Relaxed structures: TaS2

In TaS2, one S atom in 24 (site 1 of 2) was replaced by Br, Te or I. All runs used one cell of 36 atoms, in which the atoms and the lattice relaxed.

TaS2 (P63/mmc), relaxed in r2SCAN+D3(BJ)-ATM:
{"group": "P6_3/mmc", "cell": {"a": 3.345, "c": 23.96}, "sites": [["S", "4f", "1/3", "2/3", 0.0636], ["S", "4f", "1/3", "2/3", 0.6857], ["Ta", "2a", 0, 0, 0], ["Ta", "2b", 0, 0, 0.25]]}

Br substituting for S (site 1 of 2) in TaS2 (P63/mmc), 1 in 24, relaxed in r2SCAN+D3(BJ):
{"group": "P31m", "cell": {"a": 5.806, "c": 23.904}, "sites": [["Br", "1a", 0, 0, 0.9347], ["S", "1a", 0, 0, 0.187], ["S", "1a", 0, 0, 0.3155], ["S", "1a", 0, 0, 0.5627], ["S", "2b", "1/3", "2/3", 0.1867], ["S", "2b", "1/3", "2/3", 0.3155], ["S", "2b", "1/3", "2/3", 0.5627], ["S", "2b", "1/3", "2/3", 0.9373], ["S", "3c", 0, 0.3159, 0.0666], ["S", "3c", 0, 0.3333, 0.4355], ["S", "3c", 0, 0.334, 0.6827], ["S", "3c", 0, 0.3346, 0.8115], ["Ta", "3c", 0, 0.625, 0.0048], ["Ta", "3c", 0, 0.6664, 0.2512], ["Ta", "3c", 0, 0.6665, 0.4991], ["Ta", "3c", 0, 0.6679, 0.7471]]}

Br substituting for S (site 1 of 2) in TaS2 (P63/mmc), 1 in 24, relaxed in rVV10:
{"group": "P31m", "cell": {"a": 5.882, "c": 24.037}, "sites": [["Br", "1a", 0, 0, 0.9337], ["S", "1a", 0, 0, 0.1865], ["S", "1a", 0, 0, 0.3162], ["S", "1a", 0, 0, 0.5633], ["S", "2b", "1/3", "2/3", 0.1861], ["S", "2b", "1/3", "2/3", 0.3162], ["S", "2b", "1/3", "2/3", 0.5634], ["S", "2b", "1/3", "2/3", 0.9365], ["S", "3c", 0, 0.3155, 0.0671], ["S", "3c", 0, 0.3333, 0.4349], ["S", "3c", 0, 0.3337, 0.6822], ["S", "3c", 0, 0.3343, 0.8122], ["Ta", "3c", 0, 0.6239, 0.0047], ["Ta", "3c", 0, 0.6664, 0.2513], ["Ta", "3c", 0, 0.6665, 0.4992], ["Ta", "3c", 0, 0.6673, 0.7472]]}

Br substituting for S (site 1 of 2) in TaS2 (P63/mmc), 1 in 24, relaxed in r2SCAN+D3(BJ)-ATM:
{"group": "P31m", "cell": {"a": 5.814, "c": 24.119}, "sites": [["Br", "1a", 0, 0, 0.9354], ["S", "1a", 0, 0, 0.1875], ["S", "1a", 0, 0, 0.3149], ["S", "1a", 0, 0, 0.5621], ["S", "2b", "1/3", "2/3", 0.1873], ["S", "2b", "1/3", "2/3", 0.3149], ["S", "2b", "1/3", "2/3", 0.5621], ["S", "2b", "1/3", "2/3", 0.9381], ["S", "3c", 0, 0.3158, 0.0661], ["S", "3c", 0, 0.3333, 0.436], ["S", "3c", 0, 0.3339, 0.6832], ["S", "3c", 0, 0.3343, 0.8109], ["Ta", "3c", 0, 0.6247, 0.005], ["Ta", "3c", 0, 0.6664, 0.2512], ["Ta", "3c", 0, 0.6666, 0.4991], ["Ta", "3c", 0, 0.6676, 0.747]]}

Br substituting for S (site 1 of 2) in TaS2 (P63/mmc), 1 in 24, relaxed in HSE06+D3(BJ):
{"group": "P31m", "cell": {"a": 5.72, "c": 22.936}, "sites": [["Br", "1a", 0, 0, 0.9326], ["S", "1a", 0, 0, 0.1844], ["S", "1a", 0, 0, 0.3184], ["S", "1a", 0, 0, 0.5656], ["S", "2b", "1/3", "2/3", 0.1841], ["S", "2b", "1/3", "2/3", 0.3184], ["S", "2b", "1/3", "2/3", 0.5656], ["S", "2b", "1/3", "2/3", 0.9344], ["S", "3c", 0, 0.3164, 0.0701], ["S", "3c", 0, 0.3332, 0.4321], ["S", "3c", 0, 0.336, 0.6797], ["S", "3c", 0, 0.3369, 0.8139], ["Ta", "3c", 0, 0.6271, 0.0052], ["Ta", "3c", 0, 0.6663, 0.2514], ["Ta", "3c", 0, 0.6665, 0.4989], ["Ta", "3c", 0, 0.672, 0.7468]]}

Te substituting for S (site 1 of 2) in TaS2 (P63/mmc), 1 in 24, relaxed in r2SCAN+D3(BJ):
{"group": "P31m", "cell": {"a": 5.803, "c": 24.024}, "sites": [["S", "1a", 0, 0, 0.1879], ["S", "1a", 0, 0, 0.316], ["S", "1a", 0, 0, 0.562], ["S", "2b", "1/3", "2/3", 0.1879], ["S", "2b", "1/3", "2/3", 0.316], ["S", "2b", "1/3", "2/3", 0.562], ["S", "2b", "1/3", "2/3", 0.9429], ["S", "3c", 0, 0.3321, 0.0692], ["S", "3c", 0, 0.3334, 0.4354], ["S", "3c", 0, 0.3343, 0.6813], ["S", "3c", 0, 0.3356, 0.8093], ["Ta", "3c", 0, 0.6642, 0.0064], ["Ta", "3c", 0, 0.6667, 0.252], ["Ta", "3c", 0, 0.6667, 0.4987], ["Ta", "3c", 0, 0.6683, 0.7452], ["Te", "1a", 0, 0, 0.9242]]}

Te substituting for S (site 1 of 2) in TaS2 (P63/mmc), 1 in 24, relaxed in rVV10:
{"group": "P31m", "cell": {"a": 5.877, "c": 24.191}, "sites": [["S", "1a", 0, 0, 0.1876], ["S", "1a", 0, 0, 0.3167], ["S", "1a", 0, 0, 0.5624], ["S", "2b", "1/3", "2/3", 0.1875], ["S", "2b", "1/3", "2/3", 0.3167], ["S", "2b", "1/3", "2/3", 0.5624], ["S", "2b", "1/3", "2/3", 0.9427], ["S", "3c", 0, 0.3322, 0.0701], ["S", "3c", 0, 0.3334, 0.4347], ["S", "3c", 0, 0.334, 0.6804], ["S", "3c", 0, 0.3355, 0.8096], ["Ta", "3c", 0, 0.6643, 0.0067], ["Ta", "3c", 0, 0.6667, 0.2521], ["Ta", "3c", 0, 0.6667, 0.4986], ["Ta", "3c", 0, 0.6678, 0.7449], ["Te", "1a", 0, 0, 0.9235]]}

Te substituting for S (site 1 of 2) in TaS2 (P63/mmc), 1 in 24, relaxed in r2SCAN+D3(BJ)-ATM:
{"group": "P31m", "cell": {"a": 5.811, "c": 24.249}, "sites": [["S", "1a", 0, 0, 0.1885], ["S", "1a", 0, 0, 0.3154], ["S", "1a", 0, 0, 0.5613], ["S", "2b", "1/3", "2/3", 0.1885], ["S", "2b", "1/3", "2/3", 0.3154], ["S", "2b", "1/3", "2/3", 0.5613], ["S", "2b", "1/3", "2/3", 0.9437], ["S", "3c", 0, 0.3322, 0.0687], ["S", "3c", 0, 0.3334, 0.4359], ["S", "3c", 0, 0.3341, 0.6818], ["S", "3c", 0, 0.3353, 0.8087], ["Ta", "3c", 0, 0.6643, 0.0065], ["Ta", "3c", 0, 0.6667, 0.252], ["Ta", "3c", 0, 0.6667, 0.4986], ["Ta", "3c", 0, 0.668, 0.7452], ["Te", "1a", 0, 0, 0.925]]}

Te substituting for S (site 1 of 2) in TaS2 (P63/mmc), 1 in 24, relaxed in HSE06+D3(BJ):
{"group": "P31m", "cell": {"a": 5.716, "c": 22.969}, "sites": [["S", "1a", 0, 0, 0.1847], ["S", "1a", 0, 0, 0.3187], ["S", "1a", 0, 0, 0.5656], ["S", "2b", "1/3", "2/3", 0.1847], ["S", "2b", "1/3", "2/3", 0.3187], ["S", "2b", "1/3", "2/3", 0.5656], ["S", "2b", "1/3", "2/3", 0.9384], ["S", "3c", 0, 0.3317, 0.0718], ["S", "3c", 0, 0.3334, 0.4322], ["S", "3c", 0, 0.3358, 0.6791], ["S", "3c", 0, 0.3376, 0.8131], ["Ta", "3c", 0, 0.663, 0.0056], ["Ta", "3c", 0, 0.6666, 0.4989], ["Ta", "3c", 0, 0.6667, 0.2517], ["Ta", "3c", 0, 0.6712, 0.746], ["Te", "1a", 0, 0, 0.9205]]}

I substituting for S (site 1 of 2) in TaS2 (P63/mmc), 1 in 24, relaxed in r2SCAN+D3(BJ):
{"group": "P31m", "cell": {"a": 5.814, "c": 24.15}, "sites": [["I", "1a", 0, 0, 0.9284], ["S", "1a", 0, 0, 0.1892], ["S", "1a", 0, 0, 0.3163], ["S", "1a", 0, 0, 0.5607], ["S", "2b", "1/3", "2/3", 0.1889], ["S", "2b", "1/3", "2/3", 0.3163], ["S", "2b", "1/3", "2/3", 0.5607], ["S", "2b", "1/3", "2/3", 0.9434], ["S", "3c", 0, 0.3173, 0.0708], ["S", "3c", 0, 0.3333, 0.435], ["S", "3c", 0, 0.3343, 0.6795], ["S", "3c", 0, 0.3356, 0.8068], ["Ta", "3c", 0, 0.6284, 0.0098], ["Ta", "3c", 0, 0.6664, 0.2527], ["Ta", "3c", 0, 0.6666, 0.4979], ["Ta", "3c", 0, 0.6684, 0.7431]]}

I substituting for S (site 1 of 2) in TaS2 (P63/mmc), 1 in 24, relaxed in rVV10:
{"group": "P31m", "cell": {"a": 5.89, "c": 24.292}, "sites": [["I", "1a", 0, 0, 0.9274], ["S", "1a", 0, 0, 0.1888], ["S", "1a", 0, 0, 0.317], ["S", "1a", 0, 0, 0.5613], ["S", "2b", "1/3", "2/3", 0.1884], ["S", "2b", "1/3", "2/3", 0.317], ["S", "2b", "1/3", "2/3", 0.5614], ["S", "2b", "1/3", "2/3", 0.9425], ["S", "3c", 0, 0.3168, 0.0713], ["S", "3c", 0, 0.3333, 0.4345], ["S", "3c", 0, 0.334, 0.6789], ["S", "3c", 0, 0.3355, 0.8074], ["Ta", "3c", 0, 0.6271, 0.0096], ["Ta", "3c", 0, 0.6664, 0.2529], ["Ta", "3c", 0, 0.6665, 0.4979], ["Ta", "3c", 0, 0.668, 0.7431]]}

I substituting for S (site 1 of 2) in TaS2 (P63/mmc), 1 in 24, relaxed in r2SCAN+D3(BJ)-ATM:
{"group": "P31m", "cell": {"a": 5.822, "c": 24.377}, "sites": [["I", "1a", 0, 0, 0.9292], ["S", "1a", 0, 0, 0.1898], ["S", "1a", 0, 0, 0.3157], ["S", "1a", 0, 0, 0.56], ["S", "2b", "1/3", "2/3", 0.1895], ["S", "2b", "1/3", "2/3", 0.3157], ["S", "2b", "1/3", "2/3", 0.5601], ["S", "2b", "1/3", "2/3", 0.9443], ["S", "3c", 0, 0.3171, 0.0704], ["S", "3c", 0, 0.3333, 0.4355], ["S", "3c", 0, 0.3343, 0.6799], ["S", "3c", 0, 0.3354, 0.8061], ["Ta", "3c", 0, 0.6279, 0.01], ["Ta", "3c", 0, 0.6664, 0.2527], ["Ta", "3c", 0, 0.6666, 0.4978], ["Ta", "3c", 0, 0.6684, 0.7429]]}

I substituting for S (site 1 of 2) in TaS2 (P63/mmc), 1 in 24, relaxed in HSE06+D3(BJ):
{"group": "P31m", "cell": {"a": 5.727, "c": 23.127}, "sites": [["I", "1a", 0, 0, 0.926], ["S", "1a", 0, 0, 0.1862], ["S", "1a", 0, 0, 0.3189], ["S", "1a", 0, 0, 0.564], ["S", "2b", "1/3", "2/3", 0.1859], ["S", "2b", "1/3", "2/3", 0.319], ["S", "2b", "1/3", "2/3", 0.564], ["S", "2b", "1/3", "2/3", 0.9395], ["S", "3c", 0, 0.3181, 0.0737], ["S", "3c", 0, 0.3332, 0.4317], ["S", "3c", 0, 0.3368, 0.6771], ["S", "3c", 0, 0.3388, 0.8102], ["Ta", "3c", 0, 0.6311, 0.0093], ["Ta", "3c", 0, 0.6664, 0.2526], ["Ta", "3c", 0, 0.6664, 0.4979], ["Ta", "3c", 0, 0.6735, 0.7436]]}
